Relaxed structures from a DFT study of these cases:
- Sb in place of one Ti atom in the top plane of the Ti(0001) surface
- Sb in place of one Ti atom 2.2 Å below the Ti(0001) surface
- Sb in place of one Ti atom 4.5 Å below the Ti(0001) surface

They can include metastable forms, forms that only their symmetry keeps from distorting, and reference structures, such as a clean host or a free molecule. Many lattices were held, and may come from another functional. Learned potentials proposed many of the starting structures, and made any amorphous part.

A slab (1 Sb and 41 Ti atoms), relaxed in rev-vdW-DF2 with the first 14 atoms held:
42
Lattice="7.7096 0 0 -3.8548 6.6767 0 0 0 25" pbc="T T F"
Ti 6.058 0.318 5.5
Ti 1.101 1.272 5.5
Ti 3.855 2.225 5.5
Ti -1.101 3.179 5.5
Ti 1.652 4.133 5.5
Ti 4.405 5.087 5.5
Ti -0.551 6.041 5.5
Ti 4.406 0.636 7.805
Ti -0.551 1.59 7.805
Ti 2.203 2.543 7.805
Ti 4.956 3.497 7.805
Ti 0 4.451 7.805
Ti 2.753 5.405 7.805
Ti -2.203 6.359 7.805
Ti 1.103 1.281 10.137
Ti 3.86 2.22 10.138
Ti -1.102 3.18 10.125
Ti -0.56 6.039 10.137
Ti 6.057 0.302 10.154
Ti 1.665 4.142 10.154
Ti 4.39 5.095 10.154
Ti 4.411 0.631 12.421
Ti -0.569 1.581 12.415
Ti 2.201 2.553 12.422
Ti 4.955 3.516 12.414
Ti 0.014 4.442 12.414
Ti -2.213 6.355 12.422
Ti 2.751 5.406 12.535
Ti 1.096 1.285 14.741
Ti 3.863 2.219 14.741
Ti -1.104 3.179 14.732
Ti -0.567 6.033 14.742
Ti 6.073 0.294 14.833
Ti 1.659 4.163 14.833
Ti 4.37 5.083 14.833
Ti 4.398 0.618 16.922
Ti -0.525 1.585 16.918
Ti 2.214 2.55 16.922
Ti 4.933 3.473 16.916
Ti -0.016 4.48 16.918
Ti -2.223 6.369 16.923
Sb 2.747 5.404 17.491

A slab (1 Sb and 41 Ti atoms), relaxed in rev-vdW-DF2 with the first 14 atoms held:
42
Lattice="7.7096 0 0 -3.8548 6.6767 0 0 0 25" pbc="T T F"
Ti 6.058 0.318 5.5
Ti 1.101 1.272 5.5
Ti 3.855 2.225 5.5
Ti -1.101 3.179 5.5
Ti 1.652 4.133 5.5
Ti 4.405 5.087 5.5
Ti -0.551 6.041 5.5
Ti 4.406 0.636 7.805
Ti -0.551 1.59 7.805
Ti 2.203 2.543 7.805
Ti 4.956 3.497 7.805
Ti 0 4.451 7.805
Ti 2.753 5.405 7.805
Ti -2.203 6.359 7.805
Ti 3.837 2.223 10.142
Ti 1.657 4.151 10.142
Ti 4.415 5.073 10.142
Ti -0.552 6.041 10.141
Ti 6.077 0.317 10.158
Ti 1.091 1.289 10.158
Ti -1.114 3.163 10.158
Ti 4.408 0.644 12.391
Ti 2.178 2.601 12.441
Ti 4.917 3.448 12.441
Ti 0.004 4.443 12.391
Ti 2.814 5.397 12.442
Ti -2.214 6.357 12.391
Ti -0.552 1.59 12.47
Sb -0.554 6.042 14.703
Ti 6.074 0.312 14.843
Ti 1.095 1.294 14.841
Ti -1.119 3.166 14.843
Ti 3.826 2.218 14.852
Ti 1.656 4.163 14.853
Ti 4.423 5.071 14.854
Ti 4.392 0.548 17.036
Ti -0.551 1.589 17.015
Ti 2.167 2.588 17.022
Ti 4.934 3.446 17.022
Ti -0.071 4.506 17.036
Ti 2.806 5.413 17.023
Ti -2.122 6.394 17.037

A slab (1 Sb and 41 Ti atoms), relaxed in rev-vdW-DF2 with the first 14 atoms held:
42
Lattice="7.7096 0 0 -3.8548 6.6767 0 0 0 25" pbc="T T F"
Ti 6.058 0.318 5.5
Ti 1.101 1.272 5.5
Ti 3.855 2.225 5.5
Ti -1.101 3.179 5.5
Ti 1.652 4.133 5.5
Ti 4.405 5.087 5.5
Ti -0.551 6.041 5.5
Ti 4.406 0.636 7.805
Ti -0.551 1.59 7.805
Ti 2.203 2.543 7.805
Ti 4.956 3.497 7.805
Ti 0 4.451 7.805
Ti 2.753 5.405 7.805
Ti -2.203 6.359 7.805
Ti 6.063 0.319 10.133
Ti 1.098 1.277 10.133
Ti 3.803 2.233 10.125
Ti -1.105 3.175 10.133
Ti 1.682 4.175 10.125
Ti 4.424 5.04 10.125
Ti -0.552 6.041 10.125
Ti 4.359 0.659 12.439
Ti 0.04 4.479 12.438
Ti -2.201 6.31 12.439
Sb -0.552 1.592 12.507
Ti 2.192 2.578 12.468
Ti 4.93 3.474 12.468
Ti 2.786 5.397 12.467
Ti -0.552 6.039 14.796
Ti 6.046 0.336 14.875
Ti 1.089 1.251 14.874
Ti 3.786 2.227 14.866
Ti -1.08 3.178 14.876
Ti 1.688 4.189 14.865
Ti 4.434 5.025 14.866
Ti 4.382 0.621 16.996
Ti -0.551 1.587 17.037
Ti 2.163 2.559 17.018
Ti 4.959 3.451 17.019
Ti 0.001 4.474 16.997
Ti 2.787 5.427 17.019
Ti -2.184 6.342 16.996
